Relaxed surfaces of Ba5Pa4O15 (P-3c1)

Miller indices refer to the conventional cell with roughly a = 6.2 Å, c = 25.2 Å. A slab's termination, or an adsorbate's site, needn't be the most stable one. Unless it was free, the lattice is the bulk crystal's, which may come from another functional.

A (11-26) slab (50 Ba, 150 O and 40 Pa atoms), relaxed in r2SCAN with the first 152 atoms held:
240
Lattice="10.7931 0 0 0 30.8991 0 0 0 31.8639" pbc="T T F"
O 3.587 4.971 12.143
O 4.201 7.983 12.176
O 10.208 8.002 12.15
Ba 0 10.922 12.211
Ba 5.397 26.371 12.211
O 1.195 29.31 12.246
O 1.81 1.423 12.279
O 5.981 29.291 12.271
Pa 5.397 5.961 12.354
Pa 0 21.41 12.354
O 5.397 10.707 12.494
O 5.981 13.647 12.526
O 1.195 13.628 12.552
O 0.532 4.425 12.862
O 6.674 4.413 12.876
Ba 1.799 6.793 12.986
O 7.177 7.37 12.982
Pa 7.195 11.93 12.977
O 7.206 16.352 12.964
Ba 7.195 22.242 12.986
Pa 1.799 27.38 12.977
Ba 7.195 1.745 13.064
Ba 1.799 17.195 13.064
O 0.532 19.602 13.219
O 6.674 19.614 13.204
O 2.391 10.087 13.31
O 8.403 10.087 13.31
O 9.013 13.015 13.358
O 1.78 22.393 13.544
O 2.391 25.321 13.593
O 8.403 25.321 13.593
O 4.119 15.794 13.698
O 10.261 15.806 13.683
Ba 3.598 2.764 13.838
Ba 8.994 18.213 13.838
Pa 8.994 8.028 13.925
Ba 3.598 13.166 13.916
O 3.587 19.056 13.938
Pa 3.598 23.478 13.925
O 3.616 28.038 13.92
Ba 8.994 28.615 13.916
O 4.119 0.096 14.026
O 10.261 0.084 14.041
O 4.812 21.761 14.376
O 9.598 21.78 14.35
O 5.397 24.701 14.409
Pa 0 13.998 14.548
Pa 5.397 29.447 14.548
O 8.984 3.086 14.624
O 4.812 6.117 14.631
O 9.598 6.098 14.657
Ba 5.397 9.037 14.692
Ba 0 24.486 14.692
O 6.592 27.425 14.726
Pa 0 4.076 14.835
Pa 5.397 19.525 14.835
O 0.585 27.406 14.752
O 7.206 30.437 14.76
O 0 8.822 14.974
O 6.592 11.743 15.033
O 0.585 11.762 15.007
O 5.928 2.54 15.342
O 1.278 2.528 15.357
O 1.81 14.467 15.445
Ba 7.195 4.908 15.467
O 1.78 5.485 15.463
Pa 1.799 10.045 15.458
Ba 7.195 15.31 15.545
Ba 1.799 20.357 15.467
Pa 7.195 25.495 15.458
Ba 1.799 30.759 15.545
O 1.278 17.729 15.685
O 5.928 17.717 15.7
O 3.006 8.202 15.79
O 7.787 8.202 15.79
O 3.616 11.13 15.839
O 7.177 20.508 16.025
O 3.006 23.436 16.073
O 7.787 23.436 16.073
O 4.865 13.921 16.164
O 9.515 13.909 16.179
Ba 8.994 0.879 16.319
Ba 3.598 16.328 16.319
Pa 3.598 6.143 16.406
Ba 8.994 11.281 16.397
O 8.984 17.171 16.419
Pa 8.994 21.593 16.406
O 9.013 26.153 16.401
Ba 3.598 26.73 16.397
O 4.865 29.098 16.522
O 9.515 29.11 16.507
O 4.201 19.895 16.831
O 10.208 19.876 16.857
O 0 22.816 16.889
Pa 5.397 12.113 17.029
Pa 0 27.562 17.029
O 3.587 1.201 17.104
O 4.201 4.213 17.137
O 10.208 4.232 17.112
Ba 0 7.152 17.172
Ba 5.397 22.601 17.172
O 1.195 25.54 17.207
O 5.981 25.521 17.233
O 1.81 28.552 17.24
Pa 5.397 2.19 17.316
Pa 0 17.64 17.316
O 5.397 6.937 17.455
O 1.195 9.858 17.514
O 5.981 9.877 17.488
O 6.674 0.643 17.838
O 0.532 0.655 17.823
Ba 1.799 3.023 17.948
O 7.177 3.6 17.944
Pa 7.195 8.16 17.939
O 7.206 12.582 17.926
Ba 7.195 18.472 17.948
Pa 1.799 23.61 17.939
Ba 1.799 13.425 18.026
Ba 7.195 28.874 18.026
O 0.532 15.832 18.181
O 6.674 15.844 18.166
O 2.391 6.317 18.271
O 8.403 6.317 18.271
O 9.013 9.245 18.32
O 1.78 18.623 18.505
O 10.261 12.036 18.645
O 2.391 21.551 18.554
O 8.403 21.551 18.554
O 4.119 12.024 18.659
Ba 8.994 14.443 18.8
Ba 3.598 29.893 18.8
Pa 8.994 4.258 18.887
Ba 3.598 9.396 18.877
O 3.587 15.286 18.899
Pa 3.598 19.708 18.887
O 3.616 24.268 18.882
Ba 8.994 24.845 18.877
O 4.119 27.225 18.988
O 10.261 27.213 19.002
O 4.812 17.991 19.337
O 9.598 18.01 19.312
O 5.397 20.931 19.37
Pa 0 10.228 19.51
Pa 5.397 25.677 19.51
O 4.812 2.347 19.593
O 9.598 2.328 19.618
O 8.984 30.215 19.585
Ba 5.397 5.267 19.653
Ba 0 20.716 19.653
O 0.585 23.636 19.714
O 6.592 23.655 19.688
O 7.206 26.667 19.721
O 10.424 9.848 8.272
O 6.829 23.096 8.345
O 7.383 10.942 8.383
Pa 9.158 11.384 9.041
O 3.862 24.057 9.124
O 8.964 7.206 9.477
Pa 10.67 8.209 9.795
O 4.643 9.996 9.787
Pa 5.594 23.256 9.762
Ba 5.504 12.844 9.867
O 10.693 12.589 9.977
Ba 6.842 8.686 10.116
O 0.679 6.182 10.304
O 6.543 15.373 10.327
O 9.233 9.827 10.469
Pa 1.746 13.877 10.543
Ba 1.728 4.094 10.649
O 6.302 6.054 10.554
O 0.68 15.532 10.555
O 5.733 21.277 10.644
O 1.56 9.148 10.657
Ba 7.031 19.129 10.668
Ba 1.934 24.186 10.651
O 7.868 12.236 10.822
O 3.632 14.758 10.825
O 1.396 21.571 10.848
O 2.905 12.059 10.899
O 7.032 24.435 11.157
Ba 8.831 5.438 11.282
O 4.821 17.913 11.266
O 3.076 27.315 11.33
Pa 3.53 9.963 11.408
Ba 8.881 14.866 11.404
Ba 3.833 29.833 11.411
O 9.422 1.475 11.507
Pa 8.967 25.396 11.481
O 8.104 27.133 11.506
Ba 3.593 20.222 11.578
O 9.027 20.543 11.71
O 4.202 23.54 11.89
O 9.997 23.597 11.868
Pa 5.356 15.928 11.953
O 0.137 26.307 11.956
Pa 0.118 0.349 12.128
Pa 10.675 0.39 19.736
O 10.656 5.331 19.908
Pa 5.437 15.71 19.911
O 0.796 8.041 19.996
O 6.591 8.098 19.974
O 1.766 11.095 20.154
Ba 7.2 11.416 20.286
O 2.689 4.505 20.358
Pa 1.826 6.242 20.383
O 1.371 30.163 20.357
Ba 6.96 1.805 20.453
O 7.717 4.323 20.534
Ba 1.912 16.772 20.46
Pa 7.263 21.675 20.456
O 5.972 13.725 20.598
Ba 1.962 26.2 20.582
O 3.761 7.203 20.707
O 9.397 10.067 21.016
O 7.161 16.88 21.038
O 2.925 19.402 21.042
O 7.888 19.579 20.965
Ba 8.859 7.452 21.213
O 5.06 10.361 21.22
Ba 3.762 12.509 21.196
O 9.233 22.49 21.207
Ba 9.065 27.544 21.215
O 10.113 16.106 21.309
Pa 9.047 17.761 21.321
O 4.491 25.584 21.31
O 1.56 21.811 21.395
O 4.25 16.265 21.537
O 10.114 25.456 21.56
Ba 3.951 22.952 21.748
O 0.1 19.049 21.887
Ba 5.289 18.794 21.997
Pa 5.199 8.382 22.102
O 6.15 21.642 22.077
Pa 0.123 23.429 22.069
O 1.829 24.432 22.387
O 6.931 7.581 22.74
Pa 1.635 20.254 22.823
O 3.965 8.542 23.519
O 3.41 20.696 23.481
O 0.369 21.79 23.592
